Relaxed structures: P6/mmm NbAu2(10-10) on P-3m1 MgO2H2(0001)

2 cells of NbAu2(10-10) on 3 of MgO2H2(0001), with [1-21-3] along [1-100]; the film is strained by +0.6% and −1.2% in the plane and +0.4% along its normal. The learned potential PET-MAD placed the film on the substrate, for up to three pairs of terminations. DFT then relaxed up to 6 Å on each side of the interface, with the rest of the substrate held and the rest of the film rigid, and the same atoms of each slab alone.

The strained slab of P6/mmm NbAu2(10-10) alone (12 Au and 6 Nb atoms), relaxed in r2SCAN+rVV10:
18
Lattice="0 5.4035 0 -4.6796 -2.7018 0 0 0 24" pbc="T T F"
Nb -1.763 -0.903 6.748
Nb -4.103 0.448 6.748
Au -4.103 -2.254 7.646
Au -1.763 1.798 7.646
Au -2.933 -0.228 9.223
Au -0.594 3.825 9.223
Nb -0.594 1.123 10.488
Nb -2.934 2.474 10.488
Au -2.935 -0.229 11.894
Au -0.595 3.824 11.894
Au -4.104 -2.255 13.178
Au -1.764 1.797 13.178
Nb -1.755 -0.9 14.576
Nb -4.095 0.451 14.576
Au -4.099 -2.257 15.86
Au -1.759 1.796 15.86
Au -2.938 -0.226 17.217
Au -0.598 3.826 17.217

The interface (12 Au, 24 H, 12 Mg, 6 Nb and 24 O atoms), relaxed in r2SCAN+rVV10:
78
Lattice="0 5.4035 0 -4.6796 -2.7018 0 0 0 44.8" pbc="T T F"
H -4.668 0.891 7.115
H -1.549 0.891 7.115
H -3.109 3.593 7.115
O -4.675 0.896 8.07
O -1.555 0.896 8.07
O -3.115 3.598 8.07
Mg -3.115 -0.004 9.094
Mg -4.675 2.698 9.094
Mg -1.555 2.698 9.094
O -4.673 -0.906 10.14
O -3.113 1.796 10.14
O -1.553 4.498 10.14
H -4.678 -0.904 11.099
H -3.118 1.798 11.099
H -1.558 4.5 11.099
H -3.12 -1.801 11.72
H -1.56 0.901 11.72
H 0 3.602 11.72
O -3.12 -1.801 12.685
O -1.56 0.901 12.685
O 0 3.602 12.685
Mg -3.12 0 13.723
Mg 0 0 13.723
Mg -1.56 2.702 13.723
O -1.56 -0.901 14.76
O -3.12 1.801 14.76
O 0 1.801 14.76
H -1.56 -0.901 15.725
H -3.12 1.801 15.725
H 0 1.801 15.725
H -3.12 -1.801 16.294
H -1.56 0.901 16.294
H 0 3.602 16.294
O -3.12 -1.801 17.258
O -1.56 0.901 17.258
O 0 3.602 17.258
Mg -3.12 0 18.296
Mg 0 0 18.296
Mg -1.56 2.702 18.296
O -1.56 -0.901 19.334
O -3.12 1.801 19.334
O 0 1.801 19.334
H -4.647 -0.885 20.294
H -1.586 -0.878 20.294
H -3.13 1.765 20.294
H -1.519 0.936 20.923
H -3.117 3.549 20.922
H -0.051 3.622 20.91
O -1.553 0.908 21.883
O -3.123 3.592 21.883
O -0.01 3.607 21.87
Mg -3.116 -0.003 22.883
Mg -0.008 0 22.938
Mg -1.563 2.708 22.942
O -4.669 -0.885 23.95
O -3.13 1.784 23.946
O -1.57 -0.894 23.955
H -1.591 -0.885 24.914
H -4.579 -0.753 24.897
H -3.204 1.645 24.893
Au -1.591 1.765 26.91
Au -3.934 3.112 26.911
Nb -3.933 0.417 28.293
Nb -1.595 4.47 28.317
Au -1.594 1.769 29.627
Au -3.934 3.12 29.628
Au -2.765 -0.257 30.964
Au -0.425 3.795 30.964
Nb -0.425 1.093 32.312
Nb -2.765 2.444 32.312
Au -2.767 -0.259 33.649
Au -0.427 3.794 33.649
Au -1.595 1.765 34.962
Au -3.935 3.116 34.962
Nb -3.934 0.413 36.324
Nb -1.595 4.466 36.324
Au -1.596 1.761 37.679
Au -3.936 3.112 37.679

The strained slab of P6/mmm NbAu2(10-10) alone (12 Au and 6 Nb atoms), relaxed in r2SCAN+rVV10:
18
Lattice="0 5.4035 0 -4.6796 -2.7018 0 0 0 24" pbc="T T F"
Au -1.599 1.769 6.597
Au -3.939 3.12 6.597
Nb -3.938 0.419 7.989
Nb -1.599 4.472 7.989
Au -1.599 1.77 9.321
Au -3.939 3.121 9.321
Au -2.769 -0.256 10.655
Au -0.429 3.797 10.655
Nb -0.429 1.095 12.005
Nb -2.769 2.446 12.005
Au -2.771 -0.257 13.342
Au -0.431 3.796 13.342
Au -1.599 1.768 14.655
Au -3.939 3.118 14.655
Nb -3.939 0.415 16.017
Nb -1.599 4.468 16.017
Au -1.601 1.763 17.372
Au -3.94 3.114 17.372

The interface (12 Au, 24 H, 12 Mg, 6 Nb and 24 O atoms), relaxed in r2SCAN+rVV10:
78
Lattice="0 5.4035 0 -4.6796 -2.7018 0 0 0 43.2" pbc="T T F"
H -4.668 0.891 6.645
H -1.549 0.891 6.645
H -3.109 3.593 6.645
O -4.675 0.896 7.6
O -1.555 0.896 7.6
O -3.115 3.598 7.6
Mg -3.115 -0.004 8.623
Mg -4.675 2.698 8.623
Mg -1.555 2.698 8.623
O -4.673 -0.906 9.67
O -3.113 1.796 9.67
O -1.553 4.498 9.67
H -4.678 -0.904 10.629
H -3.118 1.798 10.629
H -1.558 4.5 10.629
H -3.12 -1.801 11.25
H -1.56 0.901 11.25
H 0 3.602 11.25
O -3.12 -1.801 12.214
O -1.56 0.901 12.214
O 0 3.602 12.214
Mg -3.12 0 13.252
Mg 0 0 13.252
Mg -1.56 2.702 13.252
O -1.56 -0.901 14.29
O -3.12 1.801 14.29
O 0 1.801 14.29
H -1.56 -0.901 15.255
H -3.12 1.801 15.255
H 0 1.801 15.255
H -3.12 -1.801 15.823
H -1.56 0.901 15.823
H 0 3.602 15.823
O -3.12 -1.801 16.788
O -1.56 0.901 16.788
O 0 3.602 16.788
Mg -3.12 0 17.826
Mg 0 0 17.826
Mg -1.56 2.702 17.826
O -1.56 -0.901 18.864
O -3.12 1.801 18.864
O 0 1.801 18.864
H -3.025 1.858 19.819
H -0.088 1.859 19.819
H -1.572 4.394 19.819
H -3.253 -1.728 20.444
H -1.562 0.748 20.468
H -4.553 0.993 20.468
O -3.138 -1.787 21.397
O -4.662 0.922 21.421
O -1.565 0.881 21.42
Mg -1.554 2.703 22.374
Mg -3.132 0.004 22.498
Mg -0.006 0.015 22.5
O -3.101 1.839 23.49
O -0.025 1.82 23.49
O -1.581 4.473 23.49
H -2.915 2.092 24.403
H -1.706 4.195 24.406
H -0.058 1.845 24.451
Au -2.309 0.457 26.118
Au -4.649 1.808 26.117
Au -3.484 -1.566 27.437
Au -1.144 2.487 27.435
Nb -1.141 -0.214 28.703
Nb -3.484 1.134 28.703
Au -3.483 -1.566 30.131
Au -1.143 2.487 30.13
Au -2.315 0.462 31.429
Au -4.655 1.813 31.429
Nb -4.65 -0.889 32.789
Nb -2.31 3.164 32.789
Au -2.309 0.464 34.081
Au -4.649 1.815 34.081
Au -3.478 -1.559 35.712
Au -1.138 2.494 35.712
Nb -1.135 -0.209 36.533
Nb -3.474 1.142 36.533

The strained slab of P6/mmm NbAu2(10-10) alone (12 Au and 6 Nb atoms), relaxed in r2SCAN+rVV10:
18
Lattice="0 5.4035 0 -4.6796 -2.7018 0 0 0 24" pbc="T T F"
Au -2.359 0.494 6.793
Au -0.02 4.547 6.793
Au -3.48 -1.561 8.111
Au -1.14 2.492 8.111
Nb -1.152 -0.203 9.385
Nb -3.493 1.15 9.384
Au -3.491 -1.555 10.809
Au -1.152 2.498 10.809
Au -2.327 0.475 12.108
Au -4.667 1.825 12.108
Nb -4.661 -0.876 13.468
Nb -2.321 3.177 13.468
Au -2.32 0.477 14.761
Au -4.66 1.828 14.761
Au -3.489 -1.546 16.391
Au -1.149 2.506 16.391
Nb -1.146 -0.196 17.212
Nb -3.486 1.155 17.212
